Relaxed structures from a DFT study of gaseous RuI2(CO)3; name: tricarbonyldiiodoruthenium

They can include metastable forms and fragments. An ion may have rearranged or come apart. Learned potentials proposed many of the starting structures.

The neutral form of RuI2(CO)3 (3 C, 2 I, 3 O and 1 Ru atoms, singlet), relaxed in ωB97X-D3(BJ):
9
pbc="F F F"
Ru -0.085 0.426 -0.002
I -0.514 0.726 -2.558
I 0.188 0.897 2.549
C -2.002 0.067 0.275
O -3.093 -0.159 0.434
C 1.824 0.827 -0.277
O 2.919 1.034 -0.435
C 0.27 -1.352 0.005
O 0.493 -2.466 0.01

The cation of RuI2(CO)3 (3 C, 2 I, 3 O and 1 Ru atoms, charge +1, doublet), relaxed in ωB97X-D3(BJ):
9
pbc="F F F"
Ru -0.448 -0.281 -0.035
I -2.661 0.8 -0.906
I -2.187 -0.295 1.915
C 0.912 -1.317 0.899
O 1.685 -1.91 1.458
C 0.385 1.298 0.436
O 0.858 2.275 0.735
C 0.47 -0.29 -1.753
O 0.986 -0.28 -2.751

The anion of RuI2(CO)3 (3 C, 2 I, 3 O and 1 Ru atoms, charge -1, doublet), relaxed in ωB97X-D3(BJ):
9
pbc="F F F"
Ru -0.433 0.061 -0.21
I -2.441 1.555 0.802
I -0.832 1.024 -2.7
C 0.6 -1.257 -1.052
O 1.264 -2.049 -1.546
C 1.018 1.222 0.289
O 1.938 1.806 0.629
C -0.542 -0.895 1.399
O -0.572 -1.467 2.39
